Relaxed structures: P-3m1 BaMg2P2(10-11) on F-43m InP(100)

4 cells of BaMg2P2(10-11) on 8 of InP(100), with [1-210] along [01-1]; the film is strained by −1.6% and −4.3% in the plane and +1.2% along its normal. The learned potential PET-MAD placed the film on the substrate, for up to three pairs of terminations. DFT then relaxed up to 6 Å on each side of the interface, with the rest of the substrate held and the rest of the film rigid, and the same atoms of each slab alone.

The interface (28 Ba, 64 In, 56 Mg and 120 P atoms), relaxed in r2SCAN+rVV10:
268
Lattice="0 8.3241 0 -16.6482 0 0 0 0 60.48" pbc="T T F"
In -8.325 0.005 7.515
In -0.001 0.005 7.515
In -12.487 4.167 7.515
In -4.163 4.167 7.515
P -12.485 1.784 7.72
P -4.161 1.784 7.72
P -8.323 2.387 7.722
P 0.001 2.387 7.722
P -8.323 5.946 7.72
P 0.001 5.946 7.72
P -12.485 6.549 7.722
P -4.161 6.549 7.722
In -14.566 2.08 9.275
In -10.409 2.08 9.276
In -6.242 2.08 9.275
In -2.084 2.08 9.276
In -14.571 6.242 9.276
In -10.404 6.242 9.275
In -6.247 6.242 9.276
In -2.08 6.242 9.275
P -14.56 4.16 10.764
P -10.412 4.161 10.763
P -6.236 4.16 10.764
P -2.088 4.161 10.763
P -14.574 8.323 10.763
P -10.398 8.322 10.764
P -6.25 8.323 10.763
P -2.074 8.322 10.764
In -12.486 0 12.227
In -8.324 0 12.227
In -4.162 0 12.227
In 0 0 12.227
In -12.486 4.162 12.227
In -8.324 4.162 12.227
In -4.162 4.162 12.227
In 0 4.162 12.227
P -12.486 2.081 13.698
P -8.324 2.081 13.698
P -4.162 2.081 13.698
P 0 2.081 13.698
P -12.486 6.243 13.698
P -8.324 6.243 13.698
P -4.162 6.243 13.698
P 0 6.243 13.698
In -14.567 2.081 15.17
In -10.405 2.081 15.17
In -6.243 2.081 15.17
In -2.081 2.081 15.17
In -14.567 6.243 15.17
In -10.405 6.243 15.17
In -6.243 6.243 15.17
In -2.081 6.243 15.17
P -14.567 0 16.641
P -10.405 0 16.641
P -6.243 0 16.641
P -2.081 0 16.641
P -14.567 4.162 16.641
P -10.405 4.162 16.641
P -6.243 4.162 16.641
P -2.081 4.162 16.641
In -12.486 0 18.113
In -8.324 0 18.113
In -4.162 0 18.113
In 0 0 18.113
In -12.486 4.162 18.113
In -8.324 4.162 18.113
In -4.162 4.162 18.113
In 0 4.162 18.113
P -12.486 2.081 19.584
P -8.324 2.081 19.584
P -4.162 2.081 19.584
P 0 2.081 19.584
P -12.486 6.243 19.584
P -8.324 6.243 19.584
P -4.162 6.243 19.584
P 0 6.243 19.584
In -14.567 2.081 21.056
In -10.405 2.081 21.056
In -6.243 2.081 21.056
In -2.081 2.081 21.056
In -14.567 6.243 21.056
In -10.405 6.243 21.056
In -6.243 6.243 21.056
In -2.081 6.243 21.056
P -14.567 0 22.527
P -10.405 0 22.527
P -6.243 0 22.527
P -2.081 0 22.527
P -14.567 4.162 22.527
P -10.405 4.162 22.527
P -6.243 4.162 22.527
P -2.081 4.162 22.527
In -12.486 0 23.999
In -8.324 0 23.999
In -4.162 0 23.999
In 0 0 23.999
In -12.486 4.162 23.999
In -8.324 4.162 23.999
In -4.162 4.162 23.999
In 0 4.162 23.999
P -16.639 2.076 25.474
P -12.566 2.092 25.454
P -8.292 2.091 25.484
P -4.133 2.05 25.465
P -16.614 6.233 25.483
P -8.316 6.248 25.475
P -4.24 6.232 25.455
P -12.458 6.274 25.465
In -10.461 2.166 26.837
In -2.135 6.16 26.836
In -6.174 1.964 26.973
In -2.055 1.996 26.954
In -14.612 2.16 27.016
In -6.287 6.164 27.015
In -10.381 6.331 26.954
In -14.498 6.36 26.973
P -10.175 0.172 28.404
P -2.381 4.066 28.408
P -10.706 4.261 28.408
P -1.851 8.154 28.403
P -6.008 4.061 28.501
P -14.332 4.263 28.501
P -14.773 0.065 28.558
P -6.449 8.259 28.557
In -8.378 3.733 29.071
In -0.053 4.594 29.073
In -12.451 0.386 29.364
In -4.127 7.937 29.362
Mg -1.992 3.076 30.828
Mg -10.313 5.257 30.828
Mg -9.829 0.869 30.878
Mg -1.505 7.464 30.878
Ba -14.607 3.097 31.555
P -8.807 3.124 31.591
Ba -6.285 5.235 31.556
P -0.484 5.209 31.591
Ba -6.419 1.051 31.693
P -0.469 1.214 31.741
P -8.793 7.12 31.742
Ba -14.745 7.283 31.698
P -12.238 0.986 31.92
P -3.914 7.347 31.92
P -4.082 3.101 32.187
P -12.406 5.233 32.186
Mg -11.098 3.157 32.827
Mg -2.773 5.177 32.828
Mg -2.72 1.121 32.954
Mg -11.044 7.213 32.954
Mg -16.638 1.081 34.241
Mg -8.268 3.138 34.227
Mg -16.593 5.194 34.227
Mg -8.313 7.253 34.241
P -7.068 1.033 35.013
P -15.375 3.13 35.044
P -7.051 5.204 35.044
P -15.392 7.301 35.012
Ba -13.017 1.042 35.225
Ba -4.693 7.292 35.225
Ba -4.69 3.133 35.267
Ba -13.014 5.2 35.267
P -10.584 3.109 35.386
P -2.26 5.223 35.387
P -2.294 1.032 35.501
P -10.618 7.299 35.501
Mg -9.348 1.044 36.25
Mg -1.024 3.125 36.25
Mg -9.348 5.206 36.25
Mg -1.024 7.287 36.25
Mg -6.631 1.051 37.646
Mg -14.955 3.132 37.646
Mg -6.631 5.213 37.646
Mg -14.955 7.294 37.646
P -13.721 1.048 38.468
P -5.397 3.129 38.468
P -13.721 5.21 38.468
P -5.397 7.291 38.468
Ba -3.003 1.044 38.654
Ba -11.327 3.125 38.654
Ba -3.003 5.206 38.654
Ba -11.327 7.287 38.654
P -8.933 1.044 38.842
P -0.609 3.125 38.842
P -8.933 5.206 38.842
P -0.609 7.287 38.842
Mg -16.023 1.044 39.665
Mg -7.699 3.125 39.665
Mg -16.023 5.206 39.665
Mg -7.699 7.287 39.665
Mg -13.306 1.051 41.061
Mg -4.982 3.132 41.061
Mg -13.306 5.213 41.061
Mg -4.982 7.294 41.061
P -3.747 1.048 41.883
P -12.071 3.129 41.883
P -3.747 5.21 41.883
P -12.071 7.291 41.883
Ba -9.678 1.044 42.069
Ba -1.354 3.125 42.069
Ba -9.678 5.206 42.069
Ba -1.354 7.287 42.069
P -15.607 1.044 42.257
P -7.284 3.125 42.257
P -15.607 5.206 42.257
P -7.284 7.287 42.257
Mg -6.05 1.044 43.08
Mg -14.374 3.125 43.08
Mg -6.05 5.206 43.08
Mg -14.374 7.287 43.08
Mg -3.332 1.051 44.476
Mg -11.656 3.132 44.476
Mg -3.332 5.213 44.476
Mg -11.656 7.294 44.476
P -10.422 1.048 45.298
P -2.098 3.129 45.298
P -10.422 5.21 45.298
P -2.098 7.291 45.298
Ba -16.353 1.044 45.484
Ba -8.029 3.125 45.484
Ba -16.353 5.206 45.484
Ba -8.029 7.287 45.484
P -5.634 1.044 45.672
P -13.958 3.125 45.672
P -5.634 5.206 45.672
P -13.958 7.287 45.672
Mg -12.725 1.044 46.495
Mg -4.4 3.125 46.495
Mg -12.725 5.206 46.495
Mg -4.4 7.287 46.495
Mg -10.007 1.051 47.892
Mg -1.683 3.132 47.892
Mg -10.007 5.213 47.892
Mg -1.683 7.294 47.892
P -0.434 1.051 48.662
P -8.758 3.132 48.662
P -0.434 5.213 48.662
P -8.758 7.294 48.662
Ba -6.349 1.048 48.874
Ba -14.673 3.129 48.874
Ba -6.349 5.21 48.874
Ba -14.673 7.291 48.874
P -12.287 1.049 49.135
P -3.963 3.13 49.135
P -12.287 5.211 49.135
P -3.963 7.292 49.135
Mg -2.71 1.049 49.929
Mg -11.034 3.13 49.929
Mg -2.71 5.211 49.929
Mg -11.034 7.293 49.929
Mg -16.56 1.052 51.189
Mg -8.236 3.133 51.189
Mg -16.56 5.214 51.189
Mg -8.236 7.295 51.189
P -7.037 1.051 52.042
P -15.361 3.132 52.042
P -7.037 5.213 52.042
P -15.361 7.294 52.042
Ba -13.031 1.05 52.43
Ba -4.707 3.131 52.43
Ba -13.031 5.212 52.43
Ba -4.707 7.293 52.43
P -2.26 1.052 52.518
P -10.585 3.133 52.518
P -2.26 5.214 52.518
P -10.585 7.295 52.518
Mg -9.329 1.053 53.004
Mg -1.005 3.134 53.004
Mg -9.329 5.215 53.004
Mg -1.005 7.296 53.004

The strained slab of P-3m1 BaMg2P2(10-11) alone (28 Ba, 56 Mg and 56 P atoms), relaxed in r2SCAN+rVV10:
140
Lattice="0 8.3241 0 -16.6482 0 0 0 0 35.84" pbc="T T F"
Mg -10.041 1.048 6.984
Mg -1.717 3.128 6.985
Mg -10.041 5.209 6.985
Mg -1.718 7.29 6.986
P -0.461 1.048 7.477
P -8.784 3.128 7.476
P -0.461 5.208 7.476
P -8.785 7.29 7.476
Ba -6.338 1.047 7.564
Ba -14.661 3.128 7.565
Ba -6.337 5.209 7.565
Ba -14.664 7.29 7.573
P -12.332 1.048 7.949
P -4.008 3.129 7.95
P -4.008 7.291 7.95
P -12.331 5.21 7.95
Mg -2.809 1.048 8.8
Mg -11.133 3.129 8.799
Mg -2.809 5.211 8.8
Mg -11.133 7.292 8.8
Mg -0.013 1.046 10.064
Mg -8.337 3.126 10.064
Mg -0.013 5.207 10.064
Mg -8.337 7.289 10.064
P -7.084 1.048 10.858
P -15.409 3.128 10.858
P -7.084 5.209 10.858
P -15.409 7.291 10.858
Ba -13.022 1.046 11.119
Ba -4.698 3.127 11.121
Ba -13.022 5.208 11.12
Ba -4.699 7.289 11.12
P -2.288 1.046 11.329
P -10.613 3.127 11.328
P -2.289 5.208 11.329
P -10.613 7.289 11.328
Mg -9.365 1.045 12.102
Mg -1.041 3.126 12.102
Mg -9.365 5.207 12.102
Mg -1.041 7.288 12.102
Mg -6.648 1.052 13.498
Mg -14.972 3.133 13.498
Mg -6.648 5.215 13.498
Mg -14.972 7.295 13.498
P -13.737 1.049 14.32
P -5.413 3.13 14.32
P -13.737 5.211 14.32
P -5.413 7.292 14.32
Ba -3.02 1.045 14.507
Ba -11.344 3.126 14.507
Ba -3.02 5.207 14.507
Ba -11.344 7.288 14.507
P -8.949 1.046 14.694
P -0.625 3.127 14.694
P -8.949 5.208 14.694
P -0.625 7.289 14.694
Mg -16.04 1.045 15.517
Mg -7.716 3.126 15.517
Mg -16.04 5.207 15.517
Mg -7.716 7.288 15.517
Mg -13.322 1.052 16.913
Mg -4.998 3.133 16.913
Mg -13.322 5.215 16.913
Mg -4.998 7.295 16.913
P -3.764 1.049 17.735
P -12.088 3.13 17.735
P -3.764 5.211 17.735
P -12.088 7.292 17.735
Ba -9.694 1.045 17.922
Ba -1.37 3.126 17.922
Ba -9.694 5.207 17.922
Ba -1.37 7.288 17.922
P -15.624 1.046 18.109
P -7.3 3.127 18.109
P -15.624 5.208 18.109
P -7.3 7.289 18.109
Mg -6.066 1.045 18.933
Mg -14.39 3.126 18.933
Mg -6.066 5.207 18.933
Mg -14.39 7.288 18.933
Mg -3.349 1.052 20.329
Mg -11.673 3.133 20.329
Mg -3.349 5.215 20.329
Mg -11.673 7.295 20.329
P -10.439 1.049 21.151
P -2.115 3.13 21.151
P -10.439 5.211 21.151
P -2.115 7.292 21.151
Ba -16.369 1.045 21.337
Ba -8.045 3.126 21.337
Ba -16.369 5.207 21.337
Ba -8.045 7.288 21.337
P -5.651 1.046 21.524
P -13.975 3.127 21.524
P -5.651 5.208 21.524
P -13.975 7.289 21.524
Mg -12.741 1.045 22.348
Mg -4.417 3.126 22.348
Mg -12.741 5.207 22.348
Mg -4.417 7.288 22.348
Mg -10.024 1.052 23.744
Mg -1.7 3.133 23.744
Mg -10.024 5.215 23.744
Mg -1.7 7.295 23.744
P -0.451 1.052 24.514
P -8.775 3.133 24.514
P -0.451 5.214 24.514
P -8.775 7.295 24.514
Ba -6.366 1.049 24.726
Ba -14.69 3.13 24.726
Ba -6.366 5.211 24.726
Ba -14.69 7.292 24.726
P -12.304 1.05 24.987
P -3.98 3.131 24.987
P -12.304 5.212 24.987
P -3.98 7.293 24.987
Mg -2.727 1.051 25.781
Mg -11.051 3.132 25.781
Mg -2.727 5.213 25.781
Mg -11.051 7.294 25.781
Mg -16.577 1.053 27.041
Mg -8.253 3.134 27.041
Mg -16.577 5.215 27.041
Mg -8.253 7.296 27.041
P -7.053 1.052 27.895
P -15.378 3.133 27.895
P -7.053 5.214 27.895
P -15.378 7.295 27.895
Ba -13.047 1.051 28.283
Ba -4.723 3.132 28.283
Ba -13.047 5.213 28.283
Ba -4.723 7.294 28.283
P -2.277 1.053 28.37
P -10.601 3.134 28.37
P -2.277 5.215 28.37
P -10.601 7.296 28.37
Mg -9.346 1.055 28.856
Mg -1.022 3.136 28.856
Mg -9.346 5.217 28.856
Mg -1.022 7.298 28.856

The interface (28 Ba, 64 In, 56 Mg and 120 P atoms), relaxed in r2SCAN+rVV10:
268
Lattice="0 8.3241 0 -16.6482 0 0 0 0 60.48" pbc="T T F"
P -12.482 2.026 6.938
P -4.158 2.026 6.938
P -16.644 6.188 6.938
P -8.32 6.188 6.938
In -14.092 2.087 8.76
In -10.884 2.091 8.77
In -5.768 2.087 8.76
In -2.56 2.091 8.77
In -9.93 6.25 8.76
In -1.606 6.25 8.76
In -15.046 6.253 8.77
In -6.722 6.253 8.77
P -14.572 0.008 10.171
P -10.405 0.005 10.168
P -6.248 0.008 10.171
P -2.081 0.005 10.168
P -14.568 4.167 10.168
P -10.41 4.17 10.171
P -6.243 4.167 10.168
P -2.086 4.17 10.171
In -8.328 0.025 11.667
In -0.003 0.025 11.667
In -8.326 4.137 11.663
In -0.002 4.137 11.663
In -12.489 4.187 11.667
In -4.165 4.187 11.667
In -12.488 8.3 11.663
In -4.164 8.3 11.663
P -12.486 2.081 13.131
P -8.324 2.081 13.131
P -4.162 2.081 13.131
P 0 2.081 13.131
P -12.486 6.243 13.131
P -8.324 6.243 13.131
P -4.162 6.243 13.131
P 0 6.243 13.131
In -14.567 2.081 14.603
In -10.405 2.081 14.603
In -6.243 2.081 14.603
In -2.081 2.081 14.603
In -14.567 6.243 14.603
In -10.405 6.243 14.603
In -6.243 6.243 14.603
In -2.081 6.243 14.603
P -14.567 0 16.074
P -10.405 0 16.074
P -6.243 0 16.074
P -2.081 0 16.074
P -14.567 4.162 16.074
P -10.405 4.162 16.074
P -6.243 4.162 16.074
P -2.081 4.162 16.074
In -12.486 0 17.546
In -8.324 0 17.546
In -4.162 0 17.546
In 0 0 17.546
In -12.486 4.162 17.546
In -8.324 4.162 17.546
In -4.162 4.162 17.546
In 0 4.162 17.546
P -12.486 2.081 19.017
P -8.324 2.081 19.017
P -4.162 2.081 19.017
P 0 2.081 19.017
P -12.486 6.243 19.017
P -8.324 6.243 19.017
P -4.162 6.243 19.017
P 0 6.243 19.017
In -14.567 2.081 20.489
In -10.405 2.081 20.489
In -6.243 2.081 20.489
In -2.081 2.081 20.489
In -14.567 6.243 20.489
In -10.405 6.243 20.489
In -6.243 6.243 20.489
In -2.081 6.243 20.489
P -14.567 0 21.96
P -10.405 0 21.96
P -6.243 0 21.96
P -2.081 0 21.96
P -14.567 4.162 21.96
P -10.405 4.162 21.96
P -6.243 4.162 21.96
P -2.081 4.162 21.96
In -12.486 0 23.432
In -8.324 0 23.432
In -4.162 0 23.432
In 0 0 23.432
In -12.486 4.162 23.432
In -8.324 4.162 23.432
In -4.162 4.162 23.432
In 0 4.162 23.432
P -12.486 2.081 24.903
P -8.324 2.081 24.903
P -4.162 2.081 24.903
P 0 2.081 24.903
P -12.486 6.243 24.903
P -8.324 6.243 24.903
P -4.162 6.243 24.903
P 0 6.243 24.903
In -2.045 1.966 26.375
In -14.6 2.075 26.39
In -6.275 2.086 26.39
In -10.369 2.196 26.375
In -10.454 6.152 26.375
In -6.197 6.181 26.374
In -14.521 6.304 26.374
In -2.13 6.334 26.376
P -10.474 0.017 27.621
P -2.15 4.144 27.621
P -14.407 4.192 27.805
P -6.082 8.294 27.806
P -14.666 0.004 27.92
P -6.342 4.157 27.92
P -10.421 4.173 28.063
P -2.098 8.313 28.063
In -0.014 4.538 28.88
In -8.338 7.947 28.88
In -12.454 0.438 29.153
In -4.131 3.723 29.153
In -8.338 5.108 29.328
In -0.014 7.377 29.328
In -4.2 0.88 29.38
In -12.524 3.282 29.379
P -8.057 1.53 30.502
P -16.382 2.63 30.502
P -12.269 6.793 30.75
P -3.943 5.691 30.75
Mg -1.582 1.142 31.408
Mg -9.906 3.017 31.408
Mg -1.596 5.29 31.513
Mg -9.921 7.192 31.513
Ba -14.627 5.16 32.108
Ba -6.303 7.323 32.108
Ba -14.492 0.985 32.235
Ba -6.168 3.174 32.236
P -8.675 5.107 32.212
P -0.351 7.375 32.213
P -8.758 0.898 32.524
P -3.863 1.032 32.503
P -12.187 3.126 32.503
P -0.433 3.261 32.525
P -3.919 5.277 32.935
P -12.243 7.206 32.934
Mg -10.93 5.088 33.525
Mg -2.606 7.395 33.525
Mg -11.028 1.083 33.559
Mg -2.704 3.076 33.559
Mg -8.129 5.191 34.842
Mg -16.453 7.291 34.842
Mg -8.107 1.051 34.961
Mg -16.431 3.106 34.961
P -15.213 1.024 35.67
P -6.889 3.133 35.67
P -15.24 5.213 35.666
P -6.916 7.269 35.666
Ba -4.559 1.021 35.852
Ba -12.883 3.137 35.852
Ba -4.545 5.223 35.918
Ba -12.869 7.26 35.918
P -10.46 1.046 36.08
P -2.136 3.11 36.08
P -10.432 5.179 36.062
P -2.108 7.301 36.062
Mg -0.875 1.036 36.883
Mg -9.199 3.118 36.883
Mg -0.875 5.199 36.883
Mg -9.199 7.28 36.883
Mg -14.806 1.044 38.279
Mg -6.482 3.125 38.279
Mg -14.806 5.206 38.279
Mg -6.482 7.287 38.279
P -5.247 1.041 39.101
P -13.571 3.122 39.101
P -5.247 5.203 39.101
P -13.571 7.284 39.101
Ba -11.178 1.037 39.287
Ba -2.854 3.118 39.287
Ba -11.178 5.199 39.287
Ba -2.854 7.28 39.287
P -0.459 1.037 39.475
P -8.783 3.118 39.475
P -0.459 5.199 39.475
P -8.783 7.28 39.475
Mg -7.55 1.036 40.298
Mg -15.874 3.118 40.298
Mg -7.55 5.199 40.298
Mg -15.874 7.28 40.298
Mg -4.832 1.044 41.695
Mg -13.156 3.125 41.695
Mg -4.832 5.206 41.695
Mg -13.156 7.287 41.695
P -11.922 1.041 42.516
P -3.598 3.122 42.516
P -11.922 5.203 42.516
P -3.598 7.284 42.516
Ba -1.204 1.037 42.703
Ba -9.529 3.118 42.703
Ba -1.204 5.199 42.703
Ba -9.529 7.28 42.703
P -7.134 1.037 42.89
P -15.458 3.118 42.89
P -7.134 5.199 42.89
P -15.458 7.28 42.89
Mg -14.225 1.036 43.713
Mg -5.9 3.118 43.713
Mg -14.225 5.199 43.713
Mg -5.9 7.28 43.713
Mg -11.507 1.044 45.11
Mg -3.183 3.125 45.11
Mg -11.507 5.206 45.11
Mg -3.183 7.287 45.11
P -1.948 1.041 45.932
P -10.273 3.122 45.932
P -1.948 5.203 45.932
P -10.273 7.284 45.932
Ba -7.879 1.037 46.118
Ba -16.203 3.118 46.118
Ba -7.879 5.199 46.118
Ba -16.203 7.28 46.118
P -13.809 1.037 46.305
P -5.485 3.118 46.305
P -13.809 5.199 46.305
P -5.485 7.28 46.305
Mg -4.251 1.036 47.129
Mg -12.575 3.118 47.129
Mg -4.251 5.199 47.129
Mg -12.575 7.28 47.129
Mg -1.534 1.044 48.525
Mg -9.858 3.125 48.525
Mg -1.534 5.206 48.525
Mg -9.858 7.287 48.525
P -8.609 1.044 49.295
P -0.285 3.125 49.295
P -8.609 5.206 49.295
P -0.285 7.287 49.295
Ba -14.524 1.041 49.507
Ba -6.2 3.122 49.507
Ba -14.524 5.203 49.507
Ba -6.2 7.284 49.507
P -3.814 1.042 49.768
P -12.138 3.123 49.768
P -3.814 5.204 49.768
P -12.138 7.285 49.768
Mg -10.885 1.042 50.562
Mg -2.561 3.123 50.562
Mg -10.885 5.204 50.562
Mg -2.561 7.285 50.562
Mg -8.087 1.044 51.822
Mg -16.411 3.125 51.822
Mg -8.087 5.207 51.822
Mg -16.411 7.287 51.822
P -15.211 1.044 52.675
P -6.887 3.124 52.675
P -15.211 5.206 52.675
P -6.887 7.287 52.675
Ba -4.557 1.043 53.064
Ba -12.881 3.124 53.064
Ba -4.557 5.205 53.064
Ba -12.881 7.286 53.064
P -10.435 1.045 53.151
P -2.111 3.126 53.151
P -10.435 5.207 53.151
P -2.111 7.288 53.151
Mg -0.856 1.046 53.637
Mg -9.18 3.127 53.637
Mg -0.856 5.208 53.637
Mg -9.18 7.289 53.637
